Relaxed crystal structures

CdTeO4 (P2/c), relaxed in HSE06:
{"group": "P2/c", "cell": {"a": 5.054, "b": 5.894, "c": 5.169, "beta": 94.63}, "sites": [["Cd", "2e", 0, 0.171, 0.25], ["Te", "2f", 0.5, 0.6546, 0.25], ["O", "4g", 0.2539, 0.1402, 0.6125], ["O", "4g", 0.3, 0.4041, 0.0558]]}

TeO2 (P41212), relaxed in HSE06:
{"group": "P4_12_12", "cell": {"a": 4.886, "c": 7.719}, "sites": [["Te", "4a", 0.036, 0.036, 0], ["O", "8b", 0.1436, 0.2634, 0.1825]]}

TeO2 (P21/c), relaxed in HSE06:
{"group": "P2_1/c", "cell": {"a": 6.585, "b": 5.609, "c": 5.6, "beta": 102.3}, "sites": [["Te", "4e", 0.2215, 0.0321, 0.672], ["O", "4e", 0.0534, 0.6374, 0.8482], ["O", "4e", 0.3155, 0.2307, -0.0193]]}

PbTeO4 (C2/c), relaxed in HSE06:
{"group": "C2/c", "cell": {"a": 12.401, "b": 4.966, "c": 5.456, "beta": 105.13}, "sites": [["Pb", "4e", 0, 0.2475, 0.25], ["Te", "4c", 0.25, 0.25, 0], ["O", "8f", 0.1982, 0.04, 0.6861], ["O", "8f", 0.1054, 0.3837, 0.9405]]}

La4O5Te (I-4m2), relaxed in HSE06:
{"group": "I-4m2", "cell": {"a": 4.064, "c": 24.678}, "sites": [["Te", "2a", 0, 0, 0], ["La", "4e", 0, 0, 0.4148], ["La", "4e", 0, 0, 0.1854], ["O", "4f", 0, 0.5, 0.1299], ["O", "4f", 0, 0.5, 0.8594], ["O", "2c", 0, 0.5, 0.25]]}

Ac4O5Te (P-3m1), relaxed in HSE06:
{"group": "P-3m1", "cell": {"a": 4.181, "c": 14.063}, "sites": [["Te", "1a", 0, 0, 0], ["Ac", "2d", "1/3", "2/3", 0.1693], ["Ac", "2d", "1/3", "2/3", 0.6064], ["O", "2d", "1/3", "2/3", 0.7831], ["O", "2d", "1/3", "2/3", 0.3471], ["O", "1b", 0, 0, 0.5]]}

TeO2 (P212121), relaxed in HSE06:
{"group": "P2_12_12_1", "cell": {"a": 4.939, "b": 8.911, "c": 4.487}, "sites": [["Te", "4a", 0.9574, 0.1038, 0.107], ["O", "4a", 0.7386, 0.2701, 0.1589], ["O", "4a", 0.8553, 0.0403, 0.7214]]}

Tl2TeO3 (P3), relaxed in r2SCAN:
{"group": "P3", "cell": {"a": 6.03, "c": 4.183}, "sites": [["Te", "1a", 0, 0, 0.27], ["Tl", "1b", "1/3", "2/3", 0.1203], ["Tl", "1c", "2/3", "1/3", 0.7596], ["O", "3d", 0.2682, -0.017, 0.4735]]}

Tl2TeO3 (P-3m1), relaxed in r2SCAN:
{"group": "P-3m1", "cell": {"a": 6.059, "c": 8.961}, "sites": [["Tl", "2d", "1/3", "2/3", 0.0578], ["Tl", "2d", "1/3", "2/3", 0.639], ["Te", "2c", 0, 0, 0.2685], ["O", "6i", 0.16, 0.84, 0.8225]]}

Tl2TeO3 (P3), relaxed in HSE06:
{"group": "P3", "cell": {"a": 6.035, "c": 4.746}, "sites": [["Te", "1a", 0, 0, 0.278], ["Tl", "1b", "1/3", "2/3", 0.1608], ["Tl", "1c", "2/3", "1/3", 0.715], ["O", "3d", 0.2694, -0.0132, 0.4523]]}

Tl2TeO3 (P63), relaxed in HSE06:
{"group": "P6_3", "cell": {"a": 6.056, "c": 9.785}, "sites": [["Te", "2b", "1/3", "2/3", 0.161], ["Tl", "2b", "2/3", "1/3", 0.1073], ["Tl", "2a", 0, 0, 0.374], ["O", "6c", 0.6045, 0.6587, 0.2453]]}
